Relaxed structures from a DFT study of an adlayer of RuCp on Ru(10-11)

They can include metastable forms and reference structures, such as a clean host or a free molecule. Learned potentials proposed many of the starting structures, and made any amorphous part.

A slab (C20H20Ru100), relaxed in rev-vdW-DF2 with the first 48 atoms held:
140
Lattice="12.7002 0 0 -2.2867 12.4927 0 0 0 27.5" pbc="T T F"
Ru -0.196 1.928 6
Ru 6.154 1.928 6
Ru 1.54 4.01 6
Ru 7.89 4.01 6
Ru 3.275 6.092 6
Ru 9.625 6.092 6
Ru -1.339 8.174 6
Ru 5.011 8.174 6
Ru 0.396 10.256 6
Ru 6.746 10.256 6
Ru 2.132 12.338 6
Ru 8.482 12.338 6
Ru 2.401 1.528 6.343
Ru 8.751 1.528 6.343
Ru 4.136 3.61 6.343
Ru 10.486 3.61 6.343
Ru -0.478 5.692 6.343
Ru 5.872 5.692 6.343
Ru 1.257 7.774 6.343
Ru 7.607 7.774 6.343
Ru 2.993 9.856 6.343
Ru 9.343 9.856 6.343
Ru -1.622 11.938 6.343
Ru 4.728 11.938 6.343
Ru 4.419 1.61 8.058
Ru 10.769 1.61 8.058
Ru -0.196 3.692 8.058
Ru 6.154 3.692 8.058
Ru 1.54 5.774 8.058
Ru 7.89 5.774 8.058
Ru 3.275 7.856 8.058
Ru 9.625 7.856 8.058
Ru -1.339 9.939 8.058
Ru 5.011 9.939 8.058
Ru 0.396 12.021 8.058
Ru 6.746 12.021 8.058
Ru 0.665 1.21 8.401
Ru 7.015 1.21 8.401
Ru 2.401 3.292 8.401
Ru 8.751 3.292 8.401
Ru 4.136 5.374 8.401
Ru 10.486 5.374 8.401
Ru -0.478 7.456 8.401
Ru 5.872 7.456 8.401
Ru 1.257 9.539 8.401
Ru 7.607 9.539 8.401
Ru 2.993 11.621 8.401
Ru 9.343 11.621 8.401
Ru 2.694 1.3 10.12
Ru 9.045 1.299 10.122
Ru 4.415 3.36 10.12
Ru 10.763 3.362 10.121
Ru 1.552 7.546 10.12
Ru 7.904 7.545 10.12
Ru 3.27 9.607 10.12
Ru 9.619 9.609 10.12
Ru -0.209 5.466 10.161
Ru 6.141 5.467 10.16
Ru -1.352 11.713 10.161
Ru 4.999 11.714 10.161
Ru 5.272 0.896 10.489
Ru 11.623 0.898 10.488
Ru 0.661 2.976 10.481
Ru 7.011 2.976 10.479
Ru 2.397 5.062 10.48
Ru 8.748 5.06 10.479
Ru 4.13 7.145 10.489
Ru 10.481 7.147 10.489
Ru -0.484 9.223 10.483
Ru 5.866 9.223 10.481
Ru 1.254 11.308 10.482
Ru 7.604 11.306 10.481
Ru 2.718 3.028 12.138
Ru 9.069 3.027 12.139
Ru 1.574 9.274 12.138
Ru 7.924 9.273 12.138
Ru 0.944 0.956 12.184
Ru 7.293 0.963 12.182
Ru 4.427 5.143 12.183
Ru 10.777 5.145 12.179
Ru -0.197 7.202 12.187
Ru 6.153 7.208 12.185
Ru 3.294 11.389 12.188
Ru 9.641 11.391 12.183
Ru 0.676 4.727 12.418
Ru 7.026 4.729 12.418
Ru -0.466 10.973 12.418
Ru 5.885 10.975 12.419
Ru 3.487 0.523 12.481
Ru 9.833 0.519 12.476
Ru 5.323 2.728 12.47
Ru 11.673 2.725 12.479
Ru 2.344 6.771 12.475
Ru 8.69 6.766 12.471
Ru 4.175 8.966 12.48
Ru 10.526 8.965 12.485
Ru 5.414 0.764 14.007
Ru 11.771 0.78 14.008
Ru 4.305 7.005 14.007
Ru 10.648 7.021 14.008
H 6.411 5.522 15.518
H 0.247 5.877 15.532
H 1.583 0.343 15.589
H 7.952 1.016 15.604
H 10.663 4.445 15.559
H 10.212 10.814 15.565
H 4.443 11.102 15.615
H 3.885 4.579 15.718
C 10.745 5.513 15.743
C 5.523 6.118 15.718
C -0.747 6.274 15.723
C 9.982 11.861 15.747
C 0.513 0.439 15.757
C 6.892 0.841 15.769
C 4.189 5.618 15.825
H 6.336 8.212 15.832
C 3.956 12.062 15.769
C 5.483 7.539 15.879
C 8.68 12.415 15.95
C -0.2 1.66 15.967
C 5.895 1.847 15.952
H 0.238 2.654 16.024
H 6.072 2.919 15.991
H 8.611 6.143 16.04
C 9.661 6.412 15.972
C 3.32 6.73 16.044
C -1.08 7.648 15.954
H -0.378 8.478 15.992
H 1.79 11.504 16.008
H 7.749 11.855 15.99
C 2.554 12.276 15.963
C 4.625 1.195 16.075
C 11.109 1.341 16.089
C 10.199 7.733 16.106
C 4.118 7.917 16.078
H 3.669 1.688 16.235
H 2.242 6.688 16.171
H 3.745 8.926 16.236
H 10.304 2.048 16.27
H 9.626 8.634 16.303

A slab (C25H25Ru101), relaxed in rev-vdW-DF2 with the first 48 atoms held:
151
Lattice="12.7002 0 0 -2.2867 12.4927 0 0 0 27.5" pbc="T T F"
Ru -0.196 1.928 6
Ru 6.154 1.928 6
Ru 1.54 4.01 6
Ru 7.89 4.01 6
Ru 3.275 6.092 6
Ru 9.625 6.092 6
Ru -1.339 8.174 6
Ru 5.011 8.174 6
Ru 0.396 10.256 6
Ru 6.746 10.256 6
Ru 2.132 12.338 6
Ru 8.482 12.338 6
Ru 2.401 1.528 6.343
Ru 8.751 1.528 6.343
Ru 4.136 3.61 6.343
Ru 10.486 3.61 6.343
Ru -0.478 5.692 6.343
Ru 5.872 5.692 6.343
Ru 1.257 7.774 6.343
Ru 7.607 7.774 6.343
Ru 2.993 9.856 6.343
Ru 9.343 9.856 6.343
Ru -1.622 11.938 6.343
Ru 4.728 11.938 6.343
Ru 4.419 1.61 8.058
Ru 10.769 1.61 8.058
Ru -0.196 3.692 8.058
Ru 6.154 3.692 8.058
Ru 1.54 5.774 8.058
Ru 7.89 5.774 8.058
Ru 3.275 7.856 8.058
Ru 9.625 7.856 8.058
Ru -1.339 9.939 8.058
Ru 5.011 9.939 8.058
Ru 0.396 12.021 8.058
Ru 6.746 12.021 8.058
Ru 0.665 1.21 8.401
Ru 7.015 1.21 8.401
Ru 2.401 3.292 8.401
Ru 8.751 3.292 8.401
Ru 4.136 5.374 8.401
Ru 10.486 5.374 8.401
Ru -0.478 7.456 8.401
Ru 5.872 7.456 8.401
Ru 1.257 9.539 8.401
Ru 7.607 9.539 8.401
Ru 2.993 11.621 8.401
Ru 9.343 11.621 8.401
Ru 2.695 1.288 10.099
Ru 10.776 3.374 10.095
Ru 6.162 5.468 10.112
Ru 1.548 7.527 10.089
Ru 7.88 7.55 10.136
Ru 9.624 9.613 10.11
Ru 5.025 11.702 10.089
Ru 9.031 1.299 10.159
Ru 4.407 3.386 10.159
Ru -0.207 5.465 10.166
Ru 3.268 9.623 10.15
Ru -1.345 11.715 10.154
Ru 5.281 0.904 10.478
Ru 11.623 0.904 10.497
Ru 0.664 2.98 10.479
Ru 7.002 2.978 10.5
Ru 2.388 5.056 10.501
Ru 8.76 5.059 10.485
Ru 4.128 7.14 10.476
Ru 10.485 7.136 10.506
Ru -0.467 9.226 10.482
Ru 5.863 9.222 10.477
Ru 1.244 11.308 10.493
Ru 7.615 11.316 10.471
Ru 6.169 7.209 12.136
Ru 7.91 9.287 12.13
Ru 0.962 0.953 12.173
Ru 7.324 0.958 12.195
Ru 2.708 3.048 12.184
Ru 9.052 3.027 12.166
Ru 4.425 5.115 12.178
Ru 10.781 5.145 12.219
Ru -0.189 7.194 12.19
Ru 1.566 9.293 12.19
Ru 3.3 11.377 12.151
Ru 9.662 11.379 12.162
Ru 7.038 4.794 12.448
Ru 4.145 8.901 12.428
Ru 10.532 8.982 12.431
Ru 5.853 10.999 12.39
Ru 9.865 0.489 12.499
Ru 3.568 0.616 12.464
Ru 5.252 2.59 12.51
Ru 11.654 2.706 12.465
Ru 0.629 4.675 12.504
Ru 8.69 6.78 12.484
Ru 2.436 6.89 12.455
Ru -0.464 10.935 12.508
Ru 11.795 0.715 14.016
Ru 7.197 2.842 14.012
Ru 2.549 4.928 14.012
Ru 10.574 7.09 14.018
Ru 1.581 11.103 14.023
H 9.989 2.759 15.008
H -1.748 10.884 15.134
H 3.911 9.6 15.241
H 4.041 12.295 15.181
H 1.768 0.746 15.279
H 4.644 3.3 15.285
H 8.625 5.034 15.329
H -0.597 9.235 15.337
C 8.985 2.84 15.416
H 4.889 6.001 15.5
H 0.358 6.751 15.549
C 3.114 10.282 15.533
C 3.193 11.708 15.523
C 10.497 11.799 15.495
C 0.741 0.57 15.585
C 3.869 3.993 15.598
C 8.263 4.051 15.603
C -1.179 8.367 15.631
H 8.382 0.699 15.719
C 3.997 5.414 15.706
C 8.129 1.754 15.779
C -0.664 7.043 15.76
H 2.123 2.638 15.907
C 2.525 3.642 15.906
C 10.117 8.322 15.882
H 9.428 9.16 15.856
H 8.373 11.199 15.944
C 9.14 11.969 15.907
C -0.21 1.528 16.046
C 1.814 9.916 15.985
C 1.941 12.223 15.98
H 3.974 0.781 16.095
C 6.974 3.727 16.111
C 2.719 5.937 16.061
C 10.953 6.175 16.09
H 1.442 8.904 16.109
C 6.882 2.304 16.212
H -0.037 2.586 16.218
C 1.807 4.838 16.186
H 11.007 5.098 16.236
H 2.494 6.987 16.23
C 9.766 6.972 16.167
C 11.255 0.845 16.26
C 1.086 11.114 16.265
H 6.209 4.438 16.398
H 8.771 6.635 16.44
H 0.763 4.899 16.475
H 6.034 1.742 16.593
H 10.356 1.287 16.668
H 0.077 11.171 16.663

A slab (C25H25Ru101), relaxed in rev-vdW-DF2 with the first 48 atoms held:
151
Lattice="12.7002 0 0 -2.2867 12.4927 0 0 0 27.5" pbc="T T F"
Ru -0.196 1.928 6
Ru 6.154 1.928 6
Ru 1.54 4.01 6
Ru 7.89 4.01 6
Ru 3.275 6.092 6
Ru 9.625 6.092 6
Ru -1.339 8.174 6
Ru 5.011 8.174 6
Ru 0.396 10.256 6
Ru 6.746 10.256 6
Ru 2.132 12.338 6
Ru 8.482 12.338 6
Ru 2.401 1.528 6.343
Ru 8.751 1.528 6.343
Ru 4.136 3.61 6.343
Ru 10.486 3.61 6.343
Ru -0.478 5.692 6.343
Ru 5.872 5.692 6.343
Ru 1.257 7.774 6.343
Ru 7.607 7.774 6.343
Ru 2.993 9.856 6.343
Ru 9.343 9.856 6.343
Ru -1.622 11.938 6.343
Ru 4.728 11.938 6.343
Ru 4.419 1.61 8.058
Ru 10.769 1.61 8.058
Ru -0.196 3.692 8.058
Ru 6.154 3.692 8.058
Ru 1.54 5.774 8.058
Ru 7.89 5.774 8.058
Ru 3.275 7.856 8.058
Ru 9.625 7.856 8.058
Ru -1.339 9.939 8.058
Ru 5.011 9.939 8.058
Ru 0.396 12.021 8.058
Ru 6.746 12.021 8.058
Ru 0.665 1.21 8.401
Ru 7.015 1.21 8.401
Ru 2.401 3.292 8.401
Ru 8.751 3.292 8.401
Ru 4.136 5.374 8.401
Ru 10.486 5.374 8.401
Ru -0.478 7.456 8.401
Ru 5.872 7.456 8.401
Ru 1.257 9.539 8.401
Ru 7.607 9.539 8.401
Ru 2.993 11.621 8.401
Ru 9.343 11.621 8.401
Ru 2.695 1.287 10.099
Ru 10.776 3.373 10.095
Ru 6.162 5.467 10.114
Ru 1.548 7.525 10.091
Ru 7.88 7.549 10.136
Ru 9.624 9.611 10.109
Ru 5.025 11.701 10.089
Ru 9.031 1.299 10.159
Ru 4.407 3.385 10.159
Ru -0.208 5.464 10.164
Ru 3.268 9.622 10.15
Ru -1.345 11.714 10.154
Ru 5.281 0.903 10.478
Ru 11.622 0.902 10.497
Ru 0.663 2.978 10.48
Ru 7.002 2.977 10.5
Ru 2.387 5.054 10.501
Ru 8.759 5.058 10.485
Ru 4.128 7.139 10.476
Ru 10.484 7.134 10.505
Ru -0.468 9.226 10.482
Ru 5.863 9.221 10.477
Ru 1.244 11.307 10.493
Ru 7.614 11.314 10.47
Ru 6.17 7.208 12.136
Ru 7.91 9.285 12.13
Ru 0.961 0.951 12.173
Ru 7.323 0.956 12.195
Ru 2.709 3.045 12.184
Ru 9.052 3.025 12.165
Ru 4.422 5.116 12.176
Ru 10.781 5.142 12.217
Ru -0.188 7.191 12.187
Ru 1.567 9.29 12.19
Ru 3.3 11.375 12.151
Ru 9.661 11.374 12.16
Ru 7.038 4.792 12.448
Ru 4.145 8.9 12.428
Ru 10.531 8.979 12.432
Ru 5.852 10.997 12.39
Ru 9.864 0.487 12.499
Ru 3.568 0.614 12.463
Ru 5.252 2.589 12.509
Ru 11.654 2.701 12.465
Ru 0.629 4.674 12.508
Ru 8.691 6.779 12.486
Ru 2.436 6.886 12.454
Ru -0.464 10.933 12.508
Ru 11.792 0.697 14.015
Ru 7.198 2.84 14.011
Ru 2.539 4.91 14.017
Ru 10.575 7.081 14.018
Ru 1.578 11.1 14.023
H 9.985 2.708 15.017
H -1.719 10.877 15.119
H 3.938 9.64 15.238
H 4.013 12.338 15.18
H 1.757 0.764 15.294
H 4.634 3.267 15.277
H 8.668 5.013 15.309
H -0.577 9.222 15.323
C 8.982 2.814 15.421
H 4.93 5.964 15.429
H 0.402 6.745 15.466
C 3.128 10.306 15.532
C 3.178 11.733 15.524
C 10.51 11.783 15.485
C 0.732 0.564 15.591
C 3.876 3.978 15.592
C 8.285 4.042 15.593
C -1.145 8.347 15.621
H 8.333 0.688 15.743
C 4.033 5.398 15.669
C -0.615 7.026 15.714
C 8.103 1.75 15.791
C 2.532 3.66 15.934
C 10.159 8.285 15.909
H 9.462 9.118 15.917
H 8.393 11.142 15.912
C 9.148 11.925 15.889
H 2.108 2.664 15.969
C 2.774 5.954 16.041
C 1.834 9.914 15.982
C 1.916 12.222 15.982
H 3.93 0.775 16.101
C -0.24 1.501 16.054
C 6.987 3.749 16.1
C 11.019 6.142 16.06
H 1.481 8.895 16.104
C 6.865 2.329 16.214
H -0.085 2.561 16.235
C 1.845 4.876 16.207
H 11.086 5.063 16.184
C 9.828 6.927 16.184
H 2.573 7.011 16.191
C 11.236 0.793 16.254
C 1.083 11.096 16.264
H 6.235 4.478 16.375
H 0.811 4.962 16.526
H 8.845 6.575 16.48
H 6.005 1.789 16.598
H 10.325 1.215 16.659
H 0.073 11.133 16.662

A slab (C25H25Ru101), relaxed in rev-vdW-DF2 with the first 48 atoms held:
151
Lattice="12.7002 0 0 -2.2867 12.4927 0 0 0 27.5" pbc="T T F"
Ru -0.196 1.928 6
Ru 6.154 1.928 6
Ru 1.54 4.01 6
Ru 7.89 4.01 6
Ru 3.275 6.092 6
Ru 9.625 6.092 6
Ru -1.339 8.174 6
Ru 5.011 8.174 6
Ru 0.396 10.256 6
Ru 6.746 10.256 6
Ru 2.132 12.338 6
Ru 8.482 12.338 6
Ru 2.401 1.528 6.343
Ru 8.751 1.528 6.343
Ru 4.136 3.61 6.343
Ru 10.486 3.61 6.343
Ru -0.478 5.692 6.343
Ru 5.872 5.692 6.343
Ru 1.257 7.774 6.343
Ru 7.607 7.774 6.343
Ru 2.993 9.856 6.343
Ru 9.343 9.856 6.343
Ru -1.622 11.938 6.343
Ru 4.728 11.938 6.343
Ru 4.419 1.61 8.058
Ru 10.769 1.61 8.058
Ru -0.196 3.692 8.058
Ru 6.154 3.692 8.058
Ru 1.54 5.774 8.058
Ru 7.89 5.774 8.058
Ru 3.275 7.856 8.058
Ru 9.625 7.856 8.058
Ru -1.339 9.939 8.058
Ru 5.011 9.939 8.058
Ru 0.396 12.021 8.058
Ru 6.746 12.021 8.058
Ru 0.665 1.21 8.401
Ru 7.015 1.21 8.401
Ru 2.401 3.292 8.401
Ru 8.751 3.292 8.401
Ru 4.136 5.374 8.401
Ru 10.486 5.374 8.401
Ru -0.478 7.456 8.401
Ru 5.872 7.456 8.401
Ru 1.257 9.539 8.401
Ru 7.607 9.539 8.401
Ru 2.993 11.621 8.401
Ru 9.343 11.621 8.401
Ru 2.691 1.303 10.115
Ru 4.408 3.384 10.134
Ru 10.775 3.363 10.091
Ru 6.154 5.445 10.11
Ru -0.204 5.458 10.15
Ru 1.552 7.537 10.09
Ru 9.639 9.618 10.097
Ru 5.017 11.701 10.094
Ru 9.022 1.3 10.163
Ru 7.885 7.548 10.155
Ru 3.275 9.625 10.163
Ru -1.354 11.714 10.158
Ru 5.287 0.892 10.483
Ru 11.614 0.892 10.5
Ru 0.658 2.975 10.473
Ru 7.012 2.969 10.506
Ru 2.392 5.055 10.474
Ru 8.763 5.061 10.487
Ru 10.473 7.145 10.494
Ru 4.143 7.152 10.467
Ru -0.477 9.231 10.478
Ru 5.869 9.232 10.498
Ru 1.242 11.306 10.499
Ru 7.605 11.305 10.484
Ru 2.699 3.042 12.137
Ru 4.439 5.119 12.128
Ru 0.951 0.947 12.175
Ru 7.316 0.967 12.212
Ru 9.036 3.031 12.188
Ru 10.801 5.138 12.195
Ru -0.172 7.204 12.152
Ru 6.182 7.204 12.156
Ru 1.564 9.284 12.195
Ru 7.911 9.278 12.182
Ru 3.293 11.357 12.162
Ru 9.649 11.384 12.188
Ru 3.566 0.624 12.447
Ru 0.678 4.733 12.422
Ru 7.058 4.809 12.432
Ru 2.382 6.831 12.39
Ru 9.853 0.508 12.505
Ru 5.22 2.612 12.493
Ru 11.669 2.735 12.452
Ru 8.759 6.765 12.512
Ru 4.109 8.811 12.484
Ru 10.509 8.95 12.466
Ru -0.508 10.919 12.505
Ru 5.889 11.015 12.479
Ru 11.75 0.808 14.018
Ru 7.088 2.872 14.019
Ru 10.794 6.976 14.032
Ru 6.097 9.009 14.012
Ru 1.436 11.158 14.013
H 6.013 0.157 15.077
H 0.915 6.911 15.08
H 8.254 7.353 15.128
H 3.873 10.004 15.087
H 1.701 0.353 15.182
H 9.687 3.462 15.274
H 7.833 5.381 15.415
H 5.729 6.372 15.394
C -0.104 6.934 15.463
C 7.384 7.891 15.497
H -0.567 9.127 15.54
C 3.041 10.567 15.484
H 10.312 10.881 15.516
C 2.96 11.987 15.468
C 0.692 0.486 15.551
C 8.661 3.315 15.599
C 7.665 4.337 15.645
H -0.615 4.757 15.624
C 6.061 7.377 15.637
C -0.913 5.796 15.747
C -0.885 8.105 15.714
C 10.138 11.938 15.709
C 0.067 1.73 15.85
H 0.55 2.703 15.815
H 8.226 9.938 15.841
C 8.036 2.075 15.937
C 7.371 9.271 15.866
H 8.515 1.1 15.961
C 6.424 3.736 16.018
C 1.817 10.047 15.987
C 1.67 12.355 15.951
C 11.191 0.053 16.096
H 3.584 0.878 16.061
H 5.471 4.241 16.145
C 5.23 8.434 16.09
H 1.579 8.996 16.122
C 11.407 1.463 16.187
C 6.656 2.342 16.206
C 10.512 6.26 16.197
C 10.537 7.688 16.188
C 6.032 9.614 16.223
H 4.17 8.345 16.306
C 0.958 11.152 16.266
H 7.969 12.034 16.305
H 5.917 1.624 16.539
H 10.676 2.194 16.511
H 9.693 5.636 16.541
H 9.738 8.341 16.521
H 5.681 10.587 16.556
H -0.044 11.097 16.683

A slab (C25H25Ru101), relaxed in rev-vdW-DF2 with the first 48 atoms held:
151
Lattice="12.7002 0 0 -2.2867 12.4927 0 0 0 27.5" pbc="T T F"
Ru -0.196 1.928 6
Ru 6.154 1.928 6
Ru 1.54 4.01 6
Ru 7.89 4.01 6
Ru 3.275 6.092 6
Ru 9.625 6.092 6
Ru -1.339 8.174 6
Ru 5.011 8.174 6
Ru 0.396 10.256 6
Ru 6.746 10.256 6
Ru 2.132 12.338 6
Ru 8.482 12.338 6
Ru 2.401 1.528 6.343
Ru 8.751 1.528 6.343
Ru 4.136 3.61 6.343
Ru 10.486 3.61 6.343
Ru -0.478 5.692 6.343
Ru 5.872 5.692 6.343
Ru 1.257 7.774 6.343
Ru 7.607 7.774 6.343
Ru 2.993 9.856 6.343
Ru 9.343 9.856 6.343
Ru -1.622 11.938 6.343
Ru 4.728 11.938 6.343
Ru 4.419 1.61 8.058
Ru 10.769 1.61 8.058
Ru -0.196 3.692 8.058
Ru 6.154 3.692 8.058
Ru 1.54 5.774 8.058
Ru 7.89 5.774 8.058
Ru 3.275 7.856 8.058
Ru 9.625 7.856 8.058
Ru -1.339 9.939 8.058
Ru 5.011 9.939 8.058
Ru 0.396 12.021 8.058
Ru 6.746 12.021 8.058
Ru 0.665 1.21 8.401
Ru 7.015 1.21 8.401
Ru 2.401 3.292 8.401
Ru 8.751 3.292 8.401
Ru 4.136 5.374 8.401
Ru 10.486 5.374 8.401
Ru -0.478 7.456 8.401
Ru 5.872 7.456 8.401
Ru 1.257 9.539 8.401
Ru 7.607 9.539 8.401
Ru 2.993 11.621 8.401
Ru 9.343 11.621 8.401
Ru 2.671 1.301 10.136
Ru 4.41 3.365 10.113
Ru 10.773 3.361 10.089
Ru 1.554 7.533 10.091
Ru 7.897 7.528 10.099
Ru -1.33 11.706 10.11
Ru 5.014 11.697 10.095
Ru 9.027 1.294 10.159
Ru -0.199 5.464 10.15
Ru 6.142 5.466 10.158
Ru 3.266 9.631 10.164
Ru 9.614 9.625 10.154
Ru 5.28 0.884 10.485
Ru 11.62 0.884 10.47
Ru 0.663 2.984 10.477
Ru 7.01 2.987 10.5
Ru 2.399 5.065 10.476
Ru 8.741 5.054 10.478
Ru 4.136 7.153 10.501
Ru 10.48 7.152 10.493
Ru -0.481 9.21 10.482
Ru 5.868 9.223 10.48
Ru 1.261 11.306 10.505
Ru 7.596 11.308 10.497
Ru 0.969 0.958 12.131
Ru 2.698 3.045 12.136
Ru 7.332 0.962 12.166
Ru 9.057 3.035 12.195
Ru 4.443 5.14 12.178
Ru 10.783 5.117 12.151
Ru -0.178 7.198 12.19
Ru 6.17 7.199 12.182
Ru 1.57 9.302 12.187
Ru 7.916 9.294 12.175
Ru 3.274 11.373 12.217
Ru 9.642 11.352 12.159
Ru 5.231 2.625 12.448
Ru 11.614 2.674 12.39
Ru 0.67 4.731 12.429
Ru -0.545 10.928 12.432
Ru 3.575 0.643 12.485
Ru 9.975 0.62 12.498
Ru 7.078 4.78 12.509
Ru 2.342 6.775 12.455
Ru 8.717 6.791 12.464
Ru 10.54 8.899 12.508
Ru 4.194 8.952 12.505
Ru 5.833 10.954 12.468
Ru 7.182 2.821 14.01
Ru 10.746 6.861 14.022
Ru 4.303 7.028 14.014
Ru 1.329 11.23 14.019
Ru 7.827 11.177 14.016
H 7.806 0.106 15.026
H 10.393 10.189 15.105
H 9.971 4.249 15.193
H -0.089 4.803 15.233
H 5.304 0.998 15.318
H 6.3 5.269 15.273
H 8.294 8.564 15.318
H -0.492 9.324 15.336
C 7.525 1.076 15.427
H 3.693 4.524 15.489
C 10.418 5.178 15.531
C -0.887 5.483 15.529
H 2.124 8.812 15.476
C 9.417 10.48 15.479
C 6.194 1.547 15.599
C 5.476 5.901 15.591
C 8.292 9.611 15.605
C 0.267 10.042 15.629
H 9.503 2.092 15.741
C 4.104 5.508 15.702
C 1.663 9.761 15.72
C 8.418 2.131 15.791
H 11.927 0.192 15.879
C 5.568 7.286 15.903
H 6.478 7.873 15.899
C 0.074 11.427 15.914
C 9.018 11.793 15.873
H -0.871 11.96 15.924
C 9.715 6.334 15.99
C -0.729 6.827 15.974
C 6.254 2.878 16.1
H 8.638 6.417 16.116
C 3.351 6.662 16.065
H 0.212 7.356 16.084
C 7.19 10.387 16.073
C 2.338 10.972 16.061
C 7.63 3.249 16.21
H 2.279 6.685 16.238
C 4.259 7.764 16.191
H 3.411 11.103 16.183
C 1.35 12.001 16.183
C 10.676 7.356 16.262
H 6.183 10.032 16.274
C 7.648 11.727 16.254
H 5.404 3.491 16.373
H 3.803 0.539 16.478
H 4.004 8.776 16.488
H 8.01 4.193 16.589
H 9.348 0.05 16.658
H 10.462 8.345 16.657

A slab (C30H30Ru102), relaxed in rev-vdW-DF2 with the first 48 atoms held:
162
Lattice="12.7002 0 0 -2.2867 12.4927 0 0 0 27.5" pbc="T T F"
Ru -0.196 1.928 6
Ru 6.154 1.928 6
Ru 1.54 4.01 6
Ru 7.89 4.01 6
Ru 3.275 6.092 6
Ru 9.625 6.092 6
Ru -1.339 8.174 6
Ru 5.011 8.174 6
Ru 0.396 10.256 6
Ru 6.746 10.256 6
Ru 2.132 12.338 6
Ru 8.482 12.338 6
Ru 2.401 1.528 6.343
Ru 8.751 1.528 6.343
Ru 4.136 3.61 6.343
Ru 10.486 3.61 6.343
Ru -0.478 5.692 6.343
Ru 5.872 5.692 6.343
Ru 1.257 7.774 6.343
Ru 7.607 7.774 6.343
Ru 2.993 9.856 6.343
Ru 9.343 9.856 6.343
Ru -1.622 11.938 6.343
Ru 4.728 11.938 6.343
Ru 4.419 1.61 8.058
Ru 10.769 1.61 8.058
Ru -0.196 3.692 8.058
Ru 6.154 3.692 8.058
Ru 1.54 5.774 8.058
Ru 7.89 5.774 8.058
Ru 3.275 7.856 8.058
Ru 9.625 7.856 8.058
Ru -1.339 9.939 8.058
Ru 5.011 9.939 8.058
Ru 0.396 12.021 8.058
Ru 6.746 12.021 8.058
Ru 0.665 1.21 8.401
Ru 7.015 1.21 8.401
Ru 2.401 3.292 8.401
Ru 8.751 3.292 8.401
Ru 4.136 5.374 8.401
Ru 10.486 5.374 8.401
Ru -0.478 7.456 8.401
Ru 5.872 7.456 8.401
Ru 1.257 9.539 8.401
Ru 7.607 9.539 8.401
Ru 2.993 11.621 8.401
Ru 9.343 11.621 8.401
Ru 4.426 3.365 10.095
Ru 10.776 3.366 10.095
Ru 1.546 7.53 10.095
Ru 7.897 7.53 10.095
Ru -1.332 11.694 10.095
Ru 5.018 11.694 10.095
Ru 2.67 1.3 10.152
Ru 9.021 1.3 10.152
Ru -0.209 5.464 10.152
Ru 6.141 5.464 10.152
Ru 3.263 9.628 10.152
Ru 9.613 9.628 10.152
Ru 5.274 0.888 10.476
Ru 11.625 0.888 10.476
Ru 0.663 2.987 10.499
Ru 7.013 2.987 10.499
Ru 2.396 5.052 10.476
Ru 8.746 5.052 10.476
Ru 4.134 7.151 10.499
Ru 10.484 7.151 10.499
Ru -0.484 9.216 10.476
Ru 5.866 9.216 10.476
Ru 1.255 11.315 10.499
Ru 7.605 11.315 10.499
Ru 0.972 0.969 12.16
Ru 7.322 0.968 12.16
Ru 2.701 3.025 12.186
Ru 9.051 3.025 12.186
Ru 4.444 5.132 12.16
Ru 10.794 5.132 12.161
Ru -0.179 7.189 12.187
Ru 6.171 7.189 12.187
Ru 1.564 9.297 12.16
Ru 7.914 9.297 12.16
Ru 3.293 11.353 12.187
Ru 9.643 11.353 12.187
Ru 5.234 2.615 12.44
Ru 11.584 2.615 12.44
Ru 2.354 6.78 12.44
Ru 8.704 6.78 12.44
Ru -0.524 10.944 12.44
Ru 5.826 10.944 12.44
Ru 3.601 0.601 12.51
Ru 9.951 0.602 12.51
Ru 0.722 4.766 12.511
Ru 7.072 4.766 12.511
Ru 4.193 8.93 12.511
Ru 10.543 8.93 12.511
Ru 0.844 2.844 14.028
Ru 7.193 2.843 14.028
Ru 4.312 7.005 14.029
Ru 10.662 7.005 14.029
Ru 1.435 11.169 14.028
Ru 7.784 11.171 14.028
H 0.787 0.026 14.967
H 7.144 0.025 14.963
H 4.284 4.187 14.966
H 10.651 4.187 14.968
H 1.343 8.357 14.974
H 7.701 8.357 14.971
H 3.076 1.405 15.287
H 9.428 1.411 15.293
H 0.205 5.614 15.328
H 6.551 5.595 15.316
H 3.651 9.707 15.289
H 10.003 9.715 15.294
C 0.873 1.026 15.39
C 7.225 1.024 15.388
C 4.352 5.187 15.39
C 10.709 5.188 15.391
C 1.443 9.355 15.395
C 7.796 9.356 15.393
C 2.089 1.759 15.564
C 8.438 1.762 15.567
C -0.794 5.948 15.586
C 5.555 5.937 15.58
C 2.668 10.074 15.566
C 9.018 10.079 15.568
H 8.561 5.739 15.735
H 2.21 5.755 15.748
H 5.092 1.611 15.768
H 11.443 1.622 15.776
C -0.201 1.867 15.808
C 6.147 1.861 15.804
C 3.262 6.014 15.796
C 9.611 6.006 15.79
H -0.679 9.98 15.783
H 5.67 9.971 15.776
C 0.38 10.211 15.814
C 6.729 10.207 15.809
C 1.769 3.027 16.128
C 8.112 3.028 16.132
C -1.152 7.21 16.143
C 5.211 7.202 16.14
C 2.365 11.348 16.128
C 8.708 11.351 16.13
C 0.355 3.094 16.278
C 6.697 3.088 16.277
C 3.794 7.246 16.275
C 10.131 7.243 16.271
C 0.952 11.43 16.281
C 7.294 11.428 16.279
H 2.484 3.782 16.433
H 8.823 3.785 16.441
H 3.088 12.096 16.428
H 9.427 12.102 16.433
H -0.461 7.982 16.459
H 5.911 7.968 16.452
H -0.204 3.912 16.716
H 6.131 3.903 16.715
H 9.546 8.047 16.701
H 3.219 8.055 16.709
H 6.741 12.25 16.717
H 0.403 12.255 16.72
